Relaxed structures: MgI2 on MoSSe

In the stack, the two sheets are strained by up to about 3% to share a cell.

The stack (I8Mg4Mo7S7Se7), relaxed in r2SCAN+rVV10:
33
Lattice="8.4432 0 0 -4.2216 7.312 0 0 0 24.2624" pbc="T T F"
S 3.619 0.701 6.981
S 0.604 1.739 6.982
S 6.026 2.785 6.981
S 3.015 3.828 6.983
S 0 4.873 6.975
S -3.02 5.92 6.98
S 2.412 6.965 6.982
Mo 8.442 0.001 8.522
Mo 5.428 1.045 8.522
Mo 2.411 2.089 8.524
Mo -0.606 3.132 8.515
Mo 4.822 4.18 8.522
Mo 1.809 5.222 8.517
Mo -1.207 6.269 8.512
Se 3.622 0.692 10.231
Se 0.599 1.743 10.235
Se 6.029 2.79 10.232
Se 3.011 3.83 10.237
Se -0.005 4.873 10.214
Se -3.011 5.924 10.229
Se 2.411 6.959 10.234
I 2.417 1.391 13.932
I 6.644 1.388 13.931
I 4.527 5.039 13.934
I 0.315 5.049 13.951
Mg 0.317 0.169 15.597
Mg 4.54 0.17 15.599
Mg -1.794 3.824 15.599
Mg 2.43 3.824 15.6
I 0.309 2.607 17.242
I 4.531 2.607 17.241
I -1.803 6.264 17.241
I 2.422 6.265 17.242
